Relaxed point defects in InAsS4 (I-4)

Each is one defect in a periodic cell, named by the atoms that it adds and removes. Nearby atoms may have rearranged, and its site needn't be the most stable one. Unless it was free, the lattice is the bulk crystal's, which may come from another functional.

I in place of one S atom (As8IIn8S31, atomic moments summing to 0.7 μB), loosely relaxed in r2SCAN+rVV10:
48
Lattice="-11.4067 0 0 0 -11.4067 0 -5.7033 -5.7033 9.3296" pbc="T T T"
In -11.355 -5.676 0.004
In -5.727 -5.699 0.003
S -1.524 -9.706 1.041
S -7.072 -9.617 1.018
S -1.438 -4.022 1.134
S -10.054 -1.697 1.079
S -10.042 -7.356 1.231
S -4.271 -7.331 1.173
S -7.125 -4.002 1.159
S -4.292 -1.643 1.209
As -11.583 -8.491 2.319
As -5.681 -8.537 2.296
As -11.441 -2.847 2.296
As -5.712 -2.838 2.336
I -9.714 -10.464 3.444
S -12.835 -7.014 3.359
S -12.603 -12.84 3.468
S -6.943 -12.832 3.454
S -4.568 -9.976 3.481
S -6.82 -7.131 3.509
S -10.249 -4.247 3.46
S -4.561 -4.242 3.532
In -2.922 -8.505 4.641
In -14.258 -14.247 4.679
In -8.568 -2.862 4.663
In -8.291 -8.56 4.892
S -4.258 -12.526 5.793
S -12.842 -10.137 5.796
S -9.957 -6.953 5.766
S -4.304 -6.814 5.833
S -7.156 -4.56 5.803
S -12.844 -4.492 5.874
S -9.943 -12.743 6.057
S -6.996 -10.306 6.076
As -14.234 -11.357 6.947
As -8.595 -5.72 6.95
As -14.27 -5.68 7.007
As -8.518 -11.476 7.11
S -9.787 -15.725 8.084
S -13.08 -12.791 8.097
S -15.386 -9.961 8.148
S -13.098 -7.121 8.144
S -7.414 -7.132 8.103
S -15.438 -15.68 8.182
S -9.743 -10.015 8.155
S -7.362 -12.861 8.3
In -11.423 -5.72 9.32
In -5.771 -5.676 9.287

Cl in place of one S atom (As8ClIn8S31, charge +1), relaxed in r2SCAN+rVV10:
48
Lattice="-11.4067 0 0 0 -11.4067 0 -5.7033 -5.7033 9.3296" pbc="T T T"
In -5.731 -11.42 0.034
In -5.705 -5.707 0
S -10.035 -7.402 1.137
S -7.115 -4.016 1.14
S -1.424 -4.014 1.146
S -1.44 -9.84 1.223
S -7.142 -9.707 1.164
S -4.279 -7.378 1.18
S -9.972 -1.652 1.197
S -4.285 -1.67 1.186
As -11.545 -8.467 2.218
As -5.705 -8.553 2.321
As -11.403 -2.854 2.316
As -5.694 -2.868 2.325
S -12.581 -12.855 3.482
S -6.871 -12.862 3.487
S -4.565 -9.983 3.5
Cl -10.148 -9.828 3.509
S -12.596 -7.161 3.532
S -6.873 -7.1 3.461
S -10.223 -4.284 3.451
S -4.529 -4.286 3.49
In -8.568 -2.855 4.63
In -2.849 -2.867 4.646
In -2.916 -8.593 4.717
In -8.346 -8.437 4.896
S -10.004 -12.606 5.815
S -4.248 -12.563 5.799
S -7.123 -10.342 5.793
S -9.986 -6.885 5.844
S -4.273 -6.84 5.816
S -12.822 -4.528 5.829
S -7.165 -4.521 5.847
S -12.825 -10.192 5.868
As -8.587 -11.46 6.986
As -14.233 -11.424 6.984
As -14.237 -5.696 6.987
As -8.586 -5.665 7.015
S -15.43 -15.689 8.141
S -7.361 -12.851 8.125
S -9.71 -10.016 8.149
S -7.405 -7.119 8.132
S -9.742 -15.687 8.21
S -13.079 -12.839 8.159
S -15.407 -10.005 8.151
S -13.088 -7.123 8.152
In -5.73 -11.367 9.263
In -5.666 -5.751 9.259

Cl in place of one S atom (As8ClIn8S31, charge -1), relaxed in r2SCAN+rVV10:
48
Lattice="-11.4067 0 0 0 -11.4067 0 -5.7033 -5.7033 9.3296" pbc="T T T"
In -0.125 -11.308 0.029
In -11.371 -5.859 0.295
S -7.076 -9.644 0.965
S -1.53 -9.619 1.049
S -4.281 -7.374 1.128
S -7.118 -4.007 1.12
S -1.412 -3.979 1.163
S -10.06 -1.582 1.154
S -4.288 -1.628 1.159
S -10.083 -7.485 1.557
As -5.688 -8.575 2.258
As -11.437 -2.78 2.328
As -5.707 -2.832 2.291
As -11.607 -8.72 2.671
S -12.958 -7.064 3.348
S -6.934 -12.809 3.376
S -12.596 -12.772 3.513
Cl -9.17 -10.44 3.474
S -4.606 -9.995 3.492
S -6.82 -7.171 3.47
S -10.25 -4.187 3.486
S -4.528 -4.218 3.478
In -8.553 -14.197 4.651
In -2.868 -14.196 4.669
In -3.013 -8.47 4.675
In -8.262 -8.686 4.805
S -9.911 -7.042 5.684
S -7.165 -4.555 5.73
S -4.312 -12.532 5.814
S -12.908 -4.496 5.84
S -12.96 -10.113 5.886
S -4.407 -6.812 5.899
S -9.884 -12.616 6.006
S -6.92 -10.212 6.221
As -8.585 -5.758 6.867
As -14.315 -11.38 7.027
As -14.336 -5.66 7.001
As -8.45 -11.436 7.158
S -9.838 -15.757 7.926
S -13.106 -12.837 8.095
S -13.135 -7.108 8.107
S -7.405 -7.095 8.096
S -15.468 -15.662 8.201
S -9.741 -10.018 8.199
S -15.468 -10.09 8.328
S -7.393 -12.89 8.388
In -11.441 -11.443 9.3
In -11.423 -5.725 9.251

Cl in place of one S atom (As8ClIn8S31, atomic moments summing to 0.7 μB), relaxed in r2SCAN+rVV10:
48
Lattice="-11.4067 0 0 0 -11.4067 0 -5.7033 -5.7033 9.3296" pbc="T T T"
In -5.713 -5.713 0.022
In -11.393 -5.728 0.083
S -1.565 -9.755 1.057
S -7.122 -9.689 1.1
S -4.28 -7.39 1.171
S -7.116 -4.002 1.158
S -1.421 -3.993 1.166
S -10.027 -1.607 1.189
S -4.294 -1.637 1.198
S -10.075 -7.436 1.282
As -5.7 -8.574 2.311
As -11.421 -2.817 2.338
As -5.709 -2.83 2.337
As -11.608 -8.591 2.355
S -12.8 -7.101 3.425
S -12.587 -12.816 3.516
S -6.915 -12.823 3.469
S -4.577 -9.995 3.513
S -6.84 -7.147 3.495
S -10.235 -4.244 3.471
S -4.542 -4.239 3.513
Cl -9.666 -10.167 3.576
In -14.263 -14.234 4.682
In -8.564 -14.244 4.661
In -2.954 -8.537 4.704
In -8.323 -8.586 4.851
S -4.268 -12.542 5.836
S -9.955 -6.968 5.77
S -4.332 -6.817 5.849
S -7.163 -4.554 5.8
S -12.867 -10.144 5.878
S -12.861 -4.504 5.867
S -9.954 -12.651 5.954
S -7.007 -10.307 6.025
As -8.588 -5.732 6.945
As -14.255 -11.384 7.013
As -14.286 -5.682 7.009
As -8.525 -11.461 7.079
S -9.78 -15.73 8.083
S -13.082 -12.816 8.149
S -13.111 -7.121 8.144
S -7.405 -7.14 8.102
S -15.448 -15.68 8.189
S -15.421 -10.01 8.228
S -9.724 -10.021 8.184
S -7.376 -12.863 8.269
In -11.436 -5.715 9.316
In -5.764 -5.691 9.295

Te in place of one As atom (As7In8S32Te, charge +1), loosely relaxed in r2SCAN+rVV10:
48
Lattice="-11.4067 0 0 0 -11.4067 0 -5.7033 -5.7033 9.3296" pbc="T T T"
In -5.708 -11.412 0.031
In -5.707 -5.71 0.022
S -1.531 -9.783 0.989
S -9.929 -7.293 1.098
S -1.434 -4.001 1.144
S -7.128 -9.711 1.16
S -4.284 -7.37 1.209
S -7.111 -4.004 1.156
S -4.275 -1.661 1.196
S -9.989 -1.645 1.187
Te -11.418 -8.589 2.328
As -5.708 -8.558 2.342
As -5.689 -2.853 2.333
As -11.41 -2.844 2.316
S -12.583 -12.843 3.488
S -6.869 -12.849 3.494
S -4.54 -9.986 3.501
S -6.894 -7.142 3.496
S -10.239 -4.27 3.468
S -4.523 -4.273 3.494
S -10.177 -10.088 3.636
S -12.678 -7.092 3.589
In -8.56 -2.853 4.633
In -2.855 -2.849 4.66
In -2.948 -8.585 4.78
In -8.5 -8.541 4.763
S -9.97 -12.514 5.746
S -4.258 -12.561 5.825
S -9.998 -6.858 5.821
S -12.831 -4.535 5.82
S -7.149 -4.511 5.842
S -12.83 -10.206 5.873
S -7.099 -10.23 5.896
S -4.304 -6.829 5.86
As -14.241 -11.416 7.002
As -8.557 -11.412 6.994
As -14.245 -5.688 7.003
As -8.557 -5.708 6.98
S -7.374 -12.841 8.13
S -15.404 -9.971 8.147
S -7.391 -7.183 8.073
S -15.439 -15.689 8.163
S -13.093 -12.835 8.186
S -9.732 -10.01 8.163
S -13.075 -7.11 8.155
S -9.647 -15.714 8.255
In -5.742 -11.334 9.235
In -5.704 -5.792 9.21

Te in place of one As atom (As7In8S32Te, charge -1), relaxed in r2SCAN+rVV10:
48
Lattice="-11.4067 0 0 0 -11.4067 0 -5.7033 -5.7033 9.3296" pbc="T T T"
In -0.246 -0.255 0.048
In -5.706 -0.019 0.004
In -11.154 -5.505 0.062
S -7.116 -9.688 1.088
S -4.261 -7.407 1.1
S -7.111 -4.087 1.207
S -1.383 -3.981 1.207
S -10.021 -1.756 1.226
S -4.267 -1.595 1.283
S -1.777 -10.416 1.426
S -9.614 -6.73 1.453
Te -11.359 -8.611 1.752
As -5.688 -8.547 2.272
As -5.696 -2.867 2.342
As -11.41 -2.867 2.463
S -12.608 -7.176 3.227
S -10.156 -10.012 3.286
S -6.903 -12.875 3.503
S -4.584 -9.953 3.5
S -6.816 -7.145 3.479
S -4.516 -4.276 3.514
S -12.556 -12.886 3.671
S -10.284 -4.247 3.705
In -8.567 -8.593 4.505
In -2.794 -8.531 4.495
In -14.282 -14.28 4.744
In -8.539 -14.262 4.751
S -12.771 -10.16 5.718
S -10.02 -6.952 5.677
S -4.255 -12.5 5.789
S -7.125 -10.208 5.787
S -4.231 -6.889 5.775
S -7.148 -4.607 5.829
S -9.883 -12.606 6.024
S -12.922 -4.517 6.026
As -14.204 -11.301 6.889
As -8.601 -5.836 6.891
As -8.443 -11.363 7.073
As -14.35 -5.751 7.091
S -7.435 -7.331 7.939
S -9.782 -15.807 8.015
S -13.036 -12.752 8.007
S -15.362 -9.821 7.964
S -7.145 -12.691 8.221
S -9.661 -9.977 8.243
S -15.667 -15.843 8.261
S -13.139 -7.146 8.255
In -11.392 -11.416 9.295

Te in place of one As atom (As7In8S32Te, atomic moments summing to 0.7 μB), loosely relaxed in r2SCAN+rVV10:
48
Lattice="-11.4067 0 0 0 -11.4067 0 -5.7033 -5.7033 9.3296" pbc="T T T"
In -5.734 -0.013 0.002
S -7.135 -9.695 1.121
S -4.263 -7.391 1.132
S -7.097 -4.036 1.12
S -1.403 -3.983 1.154
S -9.989 -1.745 1.193
S -4.287 -1.643 1.203
S -1.654 -10.273 1.364
S -9.718 -6.852 1.364
Te -11.369 -8.584 2.01
As -5.695 -8.55 2.281
As -5.696 -2.87 2.318
As -11.403 -2.876 2.392
S -10.118 -10 3.441
S -12.648 -7.148 3.401
S -6.896 -12.88 3.477
S -4.56 -9.97 3.474
S -6.826 -7.138 3.487
S -4.525 -4.289 3.481
S -12.559 -12.886 3.587
S -10.259 -4.281 3.594
In -2.876 -8.549 4.63
In -8.494 -8.564 4.656
In -8.546 -2.873 4.695
In -2.873 -2.88 4.689
S -4.246 -12.529 5.781
S -12.788 -10.176 5.761
S -7.074 -10.237 5.84
S -10.008 -6.935 5.754
S -4.292 -6.854 5.805
S -7.157 -4.578 5.846
S -9.901 -12.593 5.917
S -12.9 -4.528 5.944
As -14.197 -11.366 6.912
As -8.608 -5.768 6.945
As -8.458 -11.415 7.035
As -14.333 -5.715 7.053
S -13.014 -12.804 8.027
S -15.331 -9.894 8.04
S -7.465 -7.254 8.047
S -9.799 -15.75 8.068
S -15.609 -15.761 8.205
S -7.198 -12.79 8.176
S -9.642 -10.011 8.201
S -13.165 -7.127 8.227
In -11.381 -11.421 9.285
In -16.983 -11.254 9.294
In -5.818 -5.904 9.309

Cr in place of one As atom (As7CrIn8S32, charge +1), relaxed in r2SCAN+rVV10:
48
Lattice="-11.4067 0 0 0 -11.4067 0 -5.7033 -5.7033 9.3296" pbc="T T T"
In -5.726 -11.419 0.028
In -5.715 -5.709 0.031
S -7.137 -9.713 1.176
S -1.3 -9.698 1.196
S -10.09 -7.357 1.216
S -4.273 -7.363 1.21
S -7.132 -4.009 1.155
S -1.434 -4.009 1.157
S -4.292 -1.666 1.194
S -9.977 -1.625 1.223
As -5.698 -8.557 2.33
Cr -11.394 -8.542 2.325
As -5.707 -2.857 2.334
As -11.41 -2.846 2.326
S -10.208 -9.868 3.407
S -6.882 -12.858 3.507
S -12.591 -12.843 3.482
S -4.497 -9.989 3.457
S -12.547 -7.256 3.485
S -6.888 -7.141 3.484
S -10.24 -4.282 3.464
S -4.535 -4.277 3.492
In -14.302 -8.612 4.749
In -8.515 -8.512 4.749
In -8.568 -2.864 4.654
In -2.864 -2.855 4.654
S -10.009 -12.593 5.812
S -4.255 -12.552 5.819
S -7.151 -10.262 5.836
S -4.256 -6.828 5.779
S -12.818 -4.501 5.837
S -12.81 -10.212 5.894
S -9.998 -6.874 5.853
S -7.158 -4.524 5.864
As -14.228 -11.436 7.009
As -8.592 -11.438 6.979
As -14.232 -5.687 6.972
As -8.586 -5.68 7.015
S -15.448 -15.687 8.112
S -7.372 -12.846 8.113
S -9.768 -15.69 8.173
S -13.067 -12.854 8.168
S -15.385 -10.007 8.185
S -9.726 -10.022 8.168
S -13.1 -7.115 8.15
S -7.424 -7.115 8.182
In -5.762 -11.35 9.241
In -5.664 -5.751 9.244

Cr in place of one As atom (As7CrIn8S32, charge -1, atomic moments summing to 1.8 μB), relaxed in r2SCAN+rVV10:
48
Lattice="-11.4067 0 0 0 -11.4067 0 -5.7033 -5.7033 9.3296" pbc="T T T"
In -11.357 -5.754 0.049
In -0.057 -11.357 0.057
S -1.4 -4.028 1.141
S -7.117 -9.708 1.156
S -1.43 -9.699 1.175
S -9.963 -7.36 1.214
S -4.286 -7.363 1.197
S -7.122 -4.025 1.158
S -10.007 -1.655 1.171
S -4.292 -1.649 1.202
As -5.702 -8.552 2.344
Cr -11.401 -8.542 2.33
As -11.404 -2.855 2.315
As -5.709 -2.853 2.329
S -10.219 -9.994 3.432
S -12.585 -12.859 3.49
S -6.901 -12.859 3.489
S -4.516 -9.953 3.503
S -6.89 -7.165 3.514
S -12.563 -7.129 3.501
S -10.232 -4.268 3.486
S -4.524 -4.267 3.481
In -8.615 -8.612 4.614
In -14.212 -8.509 4.621
In -8.573 -14.266 4.684
In -14.256 -2.859 4.673
S -4.269 -12.585 5.827
S -12.848 -10.234 5.813
S -9.959 -6.853 5.777
S -4.276 -6.884 5.841
S -9.974 -12.594 5.861
S -7.138 -10.205 5.866
S -12.85 -4.503 5.884
S -7.139 -4.503 5.87
As -14.254 -11.397 6.981
As -8.544 -11.405 7
As -14.276 -5.707 7.001
As -8.556 -5.721 6.99
S -9.762 -15.711 8.12
S -13.064 -12.824 8.118
S -15.45 -9.999 8.129
S -9.753 -10 8.148
S -13.075 -7.121 8.147
S -7.371 -7.123 8.148
S -15.427 -15.717 8.195
S -7.399 -12.807 8.2
In -11.418 -17.105 9.328
In -11.412 -11.421 9.326

Cr in place of one As atom (As7CrIn8S32, atomic moments summing to 1 μB), relaxed in r2SCAN+rVV10:
48
Lattice="-11.4067 0 0 0 -11.4067 0 -5.7033 -5.7033 9.3296" pbc="T T T"
In -5.711 -5.722 0.019
In -0.005 -5.706 0.005
In -5.718 -0.005 0.007
S -7.124 -9.715 1.167
S -1.344 -9.69 1.171
S -10.04 -7.386 1.203
S -4.272 -7.372 1.204
S -7.125 -4.019 1.155
S -1.419 -4.013 1.156
S -9.983 -1.657 1.194
S -4.295 -1.661 1.196
Cr -11.395 -8.554 2.335
As -5.691 -8.565 2.336
As -11.403 -2.852 2.327
As -5.71 -2.856 2.335
S -10.226 -9.928 3.441
S -6.892 -12.858 3.501
S -12.582 -12.847 3.486
S -4.509 -9.987 3.483
S -12.532 -7.225 3.528
S -6.87 -7.157 3.502
S -10.237 -4.28 3.483
S -4.529 -4.274 3.486
In -14.263 -8.572 4.687
In -8.555 -8.565 4.671
In -8.572 -2.861 4.674
In -2.853 -2.857 4.656
S -9.985 -12.586 5.841
S -4.259 -12.572 5.82
S -9.971 -6.875 5.818
S -4.27 -6.862 5.814
S -12.838 -4.513 5.849
S -12.828 -10.222 5.872
S -7.137 -10.226 5.865
S -7.147 -4.52 5.86
As -14.243 -11.422 7.001
As -8.559 -11.418 6.997
As -14.257 -5.701 6.984
As -8.565 -5.708 7.001
S -15.442 -15.703 8.144
S -9.763 -15.704 8.139
S -13.069 -12.845 8.15
S -7.374 -12.828 8.15
S -15.422 -10.011 8.163
S -9.732 -10.016 8.174
S -13.092 -7.12 8.151
S -7.395 -7.125 8.164
In -5.704 -5.712 9.321

Mo in place of one In atom (As8In7MoS32, charge +3), loosely relaxed in r2SCAN+rVV10:
48
Lattice="-11.4067 0 0 0 -11.4067 0 -5.7033 -5.7033 9.3296" pbc="T T T"
In -5.727 -11.407 0.06
S -1.472 -3.943 1.048
S -9.92 -7.379 1.143
S -7.086 -3.974 1.104
S -10.155 -1.388 1.132
S -1.223 -9.937 1.153
S -7.203 -9.756 1.163
S -4.322 -7.427 1.165
S -4.229 -1.629 1.165
As -5.751 -8.592 2.306
As -5.656 -2.841 2.282
As -11.254 -8.429 2.436
As -11.535 -2.924 2.37
S -10.093 -4.246 3.24
S -12.745 -7.143 3.28
S -6.829 -12.816 3.435
S -4.567 -10.035 3.433
S -4.499 -4.277 3.45
S -6.866 -7.148 3.511
S -12.519 -12.892 3.635
S -10.276 -9.878 3.683
In -8.548 -14.165 4.579
In -2.876 -8.66 4.595
In -2.938 -14.242 4.708
In -8.445 -8.554 4.786
S -4.238 -6.851 5.692
S -7.235 -4.586 5.675
S -9.96 -12.56 5.814
S -4.305 -12.533 5.852
S -7.062 -10.253 5.921
S -12.832 -10.218 5.856
S -12.859 -4.45 5.98
S -9.981 -7.057 6.107
As -14.182 -5.852 6.911
As -8.676 -5.57 6.941
As -8.508 -11.46 7.022
As -14.268 -11.39 7.015
S -7.324 -12.903 8.148
S -15.684 -15.85 8.158
S -9.713 -15.636 8.242
S -13.108 -12.828 8.15
S -9.659 -10.059 8.214
S -15.442 -9.966 8.185
S -13.137 -7.178 8.232
S -7.166 -6.929 8.189
Mo -5.716 -17.082 9.319
In -11.413 -11.431 9.322
In -5.713 -11.412 9.284

Mo in place of one In atom (As8In7MoS32, charge +1), loosely relaxed in r2SCAN+rVV10:
48
Lattice="-11.4067 0 0 0 -11.4067 0 -5.7033 -5.7033 9.3296" pbc="T T T"
In -5.723 -11.401 0.025
In -5.713 -5.707 0.005
S -9.951 -7.39 1.103
S -7.097 -3.988 1.15
S -1.472 -4.021 1.093
S -10.15 -1.405 1.129
S -1.274 -9.967 1.155
S -7.173 -9.735 1.158
S -4.306 -7.388 1.175
S -4.259 -1.628 1.193
As -5.733 -8.569 2.308
As -11.323 -8.513 2.332
As -11.498 -2.897 2.32
As -5.685 -2.825 2.323
S -12.662 -7.15 3.345
S -10.17 -4.264 3.345
S -6.894 -12.806 3.44
S -4.548 -10.007 3.433
S -6.862 -7.141 3.505
S -4.55 -4.258 3.511
S -12.579 -12.915 3.584
S -10.241 -9.907 3.595
In -8.592 -14.198 4.593
In -2.841 -8.622 4.585
In -2.908 -14.269 4.732
In -8.521 -8.52 4.729
S -4.201 -6.852 5.681
S -7.224 -4.51 5.743
S -9.972 -12.515 5.783
S -4.292 -12.526 5.841
S -12.827 -10.213 5.846
S -7.106 -10.174 5.917
S -10.005 -6.906 5.913
S -12.835 -4.435 5.977
As -14.268 -11.366 6.999
As -8.535 -11.408 6.998
As -14.208 -5.789 6.957
As -8.627 -5.614 6.973
S -15.702 -15.858 8.122
S -7.356 -12.853 8.12
S -9.743 -15.65 8.211
S -13.112 -12.796 8.158
S -15.461 -9.952 8.154
S -9.721 -10.014 8.172
S -13.096 -7.161 8.202
S -7.159 -6.978 8.15
In -5.71 -11.409 9.295
Mo -5.729 -5.703 9.301

Mo in place of one In atom (As8In7MoS32, charge -1), loosely relaxed in r2SCAN+rVV10:
48
Lattice="-11.4067 0 0 0 -11.4067 0 -5.7033 -5.7033 9.3296" pbc="T T T"
Mo -0.445 -11.04 0.142
S -10.011 -0.489 0.751
S -7.057 -4.045 1.111
S -6.989 -9.824 1.182
S -10.046 -7.565 1.183
S -4.211 -7.388 1.178
S -1.41 -4.357 1.239
S -4.195 -1.685 1.205
S -1.584 -9.749 1.716
As -11.138 -3.076 2.008
As -5.604 -8.592 2.339
As -5.657 -2.87 2.298
As -11.399 -8.49 2.596
S -12.425 -13.006 3.125
S -6.962 -12.878 3.351
S -6.861 -7.147 3.376
S -4.454 -9.885 3.639
S -10.253 -4.425 3.567
S -4.537 -4.226 3.558
S -10.225 -9.937 3.725
S -12.487 -7.044 3.787
In -13.985 -2.898 4.507
In -8.6 -2.926 4.523
In -8.421 -8.547 4.676
In -14.252 -8.405 4.958
S -7.155 -4.706 5.562
S -4.126 -12.691 5.731
S -9.938 -12.547 5.665
S -12.79 -4.575 5.809
S -12.841 -10.255 5.903
S -7.054 -10.199 5.899
S -9.899 -7.025 5.981
S -4.251 -6.765 6.058
As -8.545 -11.434 6.91
As -8.514 -5.699 6.948
As -14.247 -11.497 6.987
As -14.261 -5.476 7.276
S -5.612 -15.393 7.947
S -7.357 -12.959 7.918
S -12.874 -7.111 7.961
S -9.618 -15.68 8.146
S -9.727 -10.073 8.121
S -13.074 -12.907 8.175
S -15.486 -10.154 8.179
S -7.274 -6.992 8.325
In -5.769 -11.619 9.285
In -11.389 -11.482 9.313
In -11.312 -5.784 9.255

Mo in place of one In atom (As8In7MoS32, charge -3), loosely relaxed in r2SCAN+rVV10:
48
Lattice="-11.4067 0 0 0 -11.4067 0 -5.7033 -5.7033 9.3296" pbc="T T T"
In -5.745 -11.419 0.039
Mo -11.319 -10.899 0.044
In -5.723 -5.82 0.005
S -9.556 -11.523 1.118
S -7.06 -4.062 1.127
S -1.495 -4.349 1.17
S -4.263 -1.641 1.247
S -10.071 -7.487 1.337
S -4.26 -7.357 1.26
S -7.142 -9.81 1.375
S -1.486 -9.82 1.414
As -11.231 -2.928 1.791
As -5.663 -2.891 2.342
As -5.65 -8.59 2.431
As -11.503 -8.555 2.569
S -12.457 -12.974 3.124
S -10.282 -4.372 3.245
S -6.966 -12.947 3.435
S -4.52 -4.278 3.546
S -4.439 -9.974 3.599
S -12.725 -7.101 3.58
S -6.805 -7.142 3.589
S -10.378 -9.919 3.835
In -13.955 -2.954 4.442
In -8.687 -3.061 4.507
In -8.607 -8.437 4.751
In -14.29 -8.499 4.92
S -4.075 -12.679 5.649
S -9.961 -12.597 5.642
S -12.663 -4.635 5.62
S -10.198 -6.893 5.72
S -7.414 -4.72 5.728
S -7.178 -10.155 5.886
S -12.831 -10.259 5.964
S -4.155 -6.745 5.978
As -8.564 -11.502 6.901
As -14.258 -11.525 6.992
As -8.741 -5.905 7.111
As -14.095 -5.481 7.167
S -5.131 -15.215 7.815
S -7.301 -13.016 7.851
S -12.87 -7.164 8.023
S -9.786 -10.143 8.096
S -9.893 -15.67 8.153
S -13.118 -12.957 8.194
S -15.532 -10.195 8.166
S -6.464 -7.007 8.611
In -5.815 -11.653 9.322

Mo in place of one In atom (As8In7MoS32, charge -2, atomic moments summing to 0.7 μB), loosely relaxed in r2SCAN+rVV10:
48
Lattice="-11.4067 0 0 0 -11.4067 0 -5.7033 -5.7033 9.3296" pbc="T T T"
Mo -0.272 -10.98 0.082
S -9.887 -11.822 0.914
S -7.055 -4.044 1.119
S -7.008 -9.8 1.238
S -4.22 -7.36 1.213
S -1.517 -4.516 1.231
S -4.201 -1.683 1.236
S -10.035 -7.505 1.266
S -1.534 -9.858 1.616
As -11.258 -3.131 1.862
As -5.662 -2.872 2.326
As -5.61 -8.572 2.383
As -11.437 -8.503 2.609
S -12.458 -13.061 3.079
S -6.96 -12.872 3.372
S -6.835 -7.11 3.438
S -10.254 -4.423 3.416
S -4.558 -4.248 3.578
S -4.44 -9.878 3.651
S -10.226 -9.907 3.774
S -12.521 -7.024 3.791
In -13.981 -2.931 4.49
In -8.681 -2.912 4.459
In -8.436 -8.504 4.709
In -14.256 -8.371 4.964
S -7.281 -4.668 5.559
S -4.094 -12.686 5.712
S -9.979 -12.565 5.674
S -12.74 -4.597 5.749
S -12.854 -10.235 5.919
S -7.081 -10.212 5.882
S -9.936 -7.033 6.018
S -4.206 -6.722 6.107
As -8.56 -11.458 6.909
As -14.247 -11.491 6.996
As -8.579 -5.667 6.99
As -14.186 -5.418 7.299
S -7.332 -13.025 7.826
S -5.455 -15.252 7.936
S -12.867 -7.11 8.003
S -9.763 -10.077 8.09
S -9.719 -15.644 8.156
S -13.072 -12.919 8.17
S -15.509 -10.173 8.196
S -7.256 -6.902 8.288
In -5.792 -11.693 9.263
In -11.394 -11.482 9.31
In -11.332 -5.774 9.316

Mo in place of one In atom (As8In7MoS32, atomic moments summing to 0.8 μB), loosely relaxed in r2SCAN+rVV10:
48
Lattice="-11.4067 0 0 0 -11.4067 0 -5.7033 -5.7033 9.3296" pbc="T T T"
In -11.407 -5.708 0.015
S -1.3 -9.868 1.07
S -7.155 -9.738 1.136
S -7.11 -3.998 1.147
S -10.113 -1.52 1.055
S -9.951 -7.359 1.175
S -4.306 -7.379 1.177
S -1.452 -4.047 1.164
S -4.276 -1.634 1.178
As -5.726 -8.578 2.304
As -11.361 -8.54 2.33
As -11.44 -2.873 2.324
As -5.697 -2.825 2.314
S -6.91 -12.822 3.444
S -4.531 -10.004 3.432
S -12.629 -7.151 3.428
S -10.189 -4.274 3.423
S -12.579 -12.88 3.548
S -10.223 -9.952 3.542
S -6.873 -7.161 3.493
S -4.543 -4.248 3.492
In -2.864 -8.585 4.611
In -8.566 -2.837 4.633
In -2.879 -14.257 4.696
In -8.549 -8.548 4.702
S -4.247 -6.86 5.732
S -4.295 -12.555 5.837
S -9.95 -12.533 5.796
S -12.852 -10.215 5.843
S -9.993 -6.888 5.848
S -7.169 -4.515 5.796
S -7.107 -10.168 5.918
S -12.845 -4.461 5.915
As -14.277 -11.385 6.996
As -8.526 -11.407 7.004
As -14.24 -5.751 6.972
As -8.584 -5.673 6.984
S -9.761 -15.665 8.142
S -13.098 -12.809 8.144
S -7.351 -12.84 8.142
S -13.057 -7.161 8.128
S -15.591 -15.832 8.232
S -15.453 -9.975 8.166
S -9.722 -10.01 8.168
S -7.238 -7.006 8.261
In -11.418 -11.408 9.326
In -11.42 -5.701 9.302
Mo -5.718 -5.703 9.324

Mo in place of one In atom (As8In7MoS32, charge +2, atomic moments summing to 0.8 μB), loosely relaxed in r2SCAN+rVV10:
48
Lattice="-11.4067 0 0 0 -11.4067 0 -5.7033 -5.7033 9.3296" pbc="T T T"
In -5.716 -11.412 0.043
Mo -0.009 -11.401 0.008
S -9.931 -7.393 1.136
S -7.08 -3.98 1.115
S -1.458 -3.991 1.074
S -1.249 -9.962 1.191
S -7.185 -9.757 1.159
S -4.317 -7.421 1.169
S -4.228 -1.63 1.181
S -10.141 -1.41 1.173
As -5.745 -8.588 2.31
As -5.655 -2.844 2.296
As -11.285 -8.485 2.389
As -11.507 -2.921 2.353
S -12.71 -7.16 3.308
S -10.108 -4.26 3.289
S -6.839 -12.826 3.445
S -4.567 -10.026 3.447
S -6.87 -7.148 3.504
S -4.512 -4.282 3.471
S -12.534 -12.919 3.626
S -10.26 -9.902 3.655
In -8.551 -14.191 4.593
In -2.863 -8.646 4.596
In -2.922 -14.267 4.722
In -8.471 -8.551 4.764
S -4.223 -6.854 5.697
S -7.211 -4.57 5.705
S -9.953 -12.553 5.807
S -4.294 -12.533 5.842
S -12.828 -10.223 5.847
S -7.072 -10.235 5.915
S -12.851 -4.443 5.999
S -9.977 -7.014 6.05
As -14.197 -5.827 6.943
As -8.507 -11.45 7.016
As -14.264 -11.383 7.007
As -8.632 -5.6 6.964
S -15.688 -15.865 8.146
S -7.325 -12.893 8.142
S -9.708 -15.654 8.236
S -13.105 -12.818 8.151
S -9.672 -10.051 8.198
S -15.444 -9.966 8.173
S -13.109 -7.174 8.218
S -7.149 -6.955 8.166
In -11.408 -11.43 9.323
In -5.699 -11.421 9.294
